Trigonal Hf4NbC3N2 from first principles

This crystal was built from Ti4NbC3N2 (R-3m; itself a constructed crystal) by replacing Ti by Hf.

r2SCAN: meta-GGA DFT (VASP), gave the structure
SevenNet-0: machine-learned potential, relaxed for itself

Computing times, on virtual CPUs of a shared Intel Xeon server
Method | k-points | One run
r2SCAN (VASP) | 12×12×12 | 3 min on 8 CPUs
OFR2 (VASP) | 12×12×12 | 2.6 min on 6 CPUs
SevenNet-0 | n/a | under 1 s on 1 CPU
One run is the wall time to compute the 10-atom cell from scratch, at fixed geometry with those k-points, plus any analysis of its bands, orbitals and charges, which differs between methods.

The formation energy's elemental references include diamond-cubic C. The density of states is a broadened average over interpolated bands, and can be 20% or more from the value at the Fermi level itself.

Trigonal, R-3m (No. 166, hexagonal axes), with a = 3.225 Å, c = 39.419 Å
C 3b (0, 0, 1/2), 6c (0, 0, 0.3002)
N 6c (0, 0, 0.0993)
Hf 6c (0, 0, 0.1994), 6c (0, 0, 0.3981)
Nb 3a (0, 0, 0)

Formation energy (eV/atom): r2SCAN gives −1.481, SevenNet-0 gives −1.291
Volume per atom (Å³): r2SCAN gives 11.83, SevenNet-0 gives 11.99
Bulk modulus (GPa): SevenNet-0 gives 273
Density of states at E_F (states/eV per atom): r2SCAN gives 0.21

It has no band gap in r2SCAN, and the states at the Fermi level are mainly Hf d and Nb d.

At 0 K, SevenNet-0 finds no imaginary vibration in a supercell of 40 atoms.